Relaxed point defects in Ca3YNi8 (R3m)

Each is one defect in a periodic cell, named by the atoms that it adds and removes. Nearby atoms may have rearranged, and its site needn't be the most stable one. Unless it was free, the lattice is the bulk crystal's, which may come from another functional.

One Ca vacancy (Ca11Ni32Y4), relaxed in LDA:
47
Lattice="-4.9268 -2.8445 8.0416 0 5.689 8.0416 -4.9268 2.8445 -8.0416" pbc="T T T"
Ca -4.927 2.844 -5.553
Ca -7.309 1.469 -4.063
Ca -2.545 1.469 -4.063
Ca -4.927 5.595 -4.063
Ni -4.927 1.428 -2.534
Ni -6.154 3.553 -2.534
Ni -3.7 3.553 -2.534
Y -7.749 1.215 -0.927
Y -2.104 1.215 -0.927
Y -4.927 6.104 -0.927
Ni -4.927 2.844 -0.569
Ca -4.927 0.084 -0.063
Ca -7.317 4.225 -0.063
Ca -2.536 4.225 -0.063
Ni -6.167 2.128 1.432
Ni -3.686 2.128 1.432
Ni -4.927 4.277 1.432
Ni -7.337 -0.015 1.453
Ni -2.517 -0.015 1.453
Ni -8.608 2.187 1.453
Ni -1.245 2.187 1.453
Ni -6.198 6.362 1.453
Ni -3.655 6.362 1.453
Ca -4.927 -0.016 2.97
Ca -7.404 4.275 2.97
Ca -2.449 4.275 2.97
Ni -7.393 1.42 3.465
Ni -2.46 1.42 3.465
Ni -4.927 5.693 3.465
Ca -4.927 2.844 3.913
Ni -4.927 -1.423 5.424
Ni -8.622 4.978 5.424
Ni -1.231 4.978 5.424
Ni -6.17 0.714 5.498
Ni -3.684 0.714 5.498
Ni -7.394 2.833 5.498
Ni -2.46 2.833 5.498
Ni -6.151 4.986 5.498
Ni -3.703 4.986 5.498
Y -4.927 2.844 6.979
Ni -4.927 0.058 7.5
Ni -7.34 4.238 7.5
Ni -2.514 4.238 7.5
Ni -4.927 1.442 9.477
Ni -6.141 3.546 9.477
Ni -3.712 3.546 9.477
Ni -4.927 2.844 11.486

One Y vacancy (Ca12Ni32Y3), relaxed in LDA:
47
Lattice="-4.9268 -2.8445 8.0416 0 5.689 8.0416 -4.9268 2.8445 -8.0416" pbc="T T T"
Ca -4.927 2.844 -5.066
Ni -4.927 1.412 -2.546
Ni -6.168 3.561 -2.546
Ni -3.686 3.561 -2.546
Y -7.309 1.469 -1.01
Y -2.545 1.469 -1.01
Y -4.927 5.595 -1.01
Ni -4.927 2.844 -0.544
Ni -7.381 0.012 1.427
Ni -2.473 0.012 1.427
Ni -8.607 2.136 1.427
Ni -6.154 2.136 1.421
Ni -3.7 2.136 1.421
Ni -1.247 2.136 1.427
Ni -4.927 4.261 1.421
Ni -6.153 6.386 1.427
Ni -3.7 6.386 1.427
Ca -4.927 0.091 2.902
Ca -7.312 4.221 2.902
Ca -2.542 4.221 2.902
Ni -7.385 1.426 3.462
Ni -2.469 1.426 3.462
Ni -4.927 5.682 3.462
Ca -4.927 2.844 4.456
Ni -4.927 -1.448 5.486
Ni -6.184 0.616 5.454
Ni -3.67 0.616 5.454
Ni -7.485 2.87 5.454
Ni -2.369 2.87 5.454
Ni -8.644 4.991 5.486
Ni -6.228 5.047 5.454
Ni -3.625 5.047 5.454
Ni -1.21 4.991 5.486
Ni -4.927 -0.105 7.466
Ni -7.481 4.319 7.466
Ni -2.372 4.319 7.466
Ca -6.951 1.676 7.842
Ca -2.902 1.676 7.842
Ca -4.927 5.182 7.842
Ni -4.927 1.409 9.588
Ni -6.17 3.562 9.588
Ni -3.684 3.562 9.588
Ni -4.927 2.844 11.529
Ca -4.927 0.021 11.968
Ca -7.372 4.256 11.968
Ca -2.482 4.256 11.968
Ca -4.927 2.844 16.059

One Ni vacancy (Ca12Ni31Y4), relaxed in LDA:
47
Lattice="-4.9268 -2.8445 8.0416 0 5.689 8.0416 -4.9268 2.8445 -8.0416" pbc="T T T"
Ca -4.927 2.844 -7.965
Ca -4.927 2.844 -5.016
Ni -4.927 1.41 -2.55
Ni -6.169 3.562 -2.55
Ni -3.685 3.562 -2.55
Y -7.384 1.426 -1.059
Y -2.47 1.426 -1.059
Y -4.927 5.681 -1.059
Ni -4.927 2.844 -0.558
Ni -6.168 2.128 1.429
Ni -3.685 2.128 1.429
Ni -4.927 4.278 1.429
Ni -7.377 0.001 1.452
Ni -2.477 0.001 1.452
Ni -8.614 2.145 1.452
Ni -1.239 2.145 1.452
Ni -6.164 6.388 1.452
Ni -3.689 6.388 1.452
Ca -4.927 -0.035 2.963
Ca -7.421 4.284 2.963
Ca -2.433 4.284 2.963
Ni -7.391 1.422 3.463
Ni -2.463 1.422 3.463
Ni -4.927 5.69 3.463
Ca -4.927 2.844 3.87
Ni -6.167 0.699 5.473
Ni -3.687 0.699 5.473
Ni -7.405 2.843 5.473
Ni -2.449 2.843 5.473
Ni -6.165 4.991 5.473
Ni -3.689 4.991 5.473
Ni -4.927 -1.448 5.6
Ni -8.644 4.991 5.6
Ni -1.21 4.991 5.6
Y -4.927 2.844 6.886
Ni -4.927 0.002 7.485
Ni -7.389 4.266 7.485
Ni -2.465 4.266 7.485
Ca -7.391 1.422 8.02
Ca -2.462 1.422 8.02
Ca -4.927 5.69 8.02
Ni -4.927 1.448 9.374
Ni -6.137 3.543 9.374
Ni -3.717 3.543 9.374
Ca -4.927 0.051 11.967
Ca -7.346 4.241 11.967
Ca -2.507 4.241 11.967
